Relaxed structures from a DFT study of a free-standing 0.86 nm diameter [100] nanowire of Pt (Fm-3m); 15 atoms per repeat

They can include metastable forms, forms that only their symmetry keeps from distorting, and reference structures, such as a clean host or a free molecule. Many lattices were held, and may come from another functional.

A wire (15 Pt atoms, spin-polarized), relaxed in PBEsol:
15
Lattice="3.9171 0 0 0 19.3 0 0 -9.65 16.7143" pbc="T F F"
Pt 1.959 5.035 4.455
Pt 0 6.427 5.644
Pt 0 3.663 5.657
Pt 1.959 7.706 6.931
Pt 1.959 2.412 6.974
Pt 1.959 5.098 7.043
Pt 0 1.213 8.357
Pt 0 3.805 8.357
Pt 0 6.676 8.357
Pt 1.959 2.412 9.74
Pt 1.959 5.098 9.671
Pt 1.959 7.706 9.784
Pt 0 3.663 11.058
Pt 0 6.427 11.07
Pt 1.959 5.035 12.259
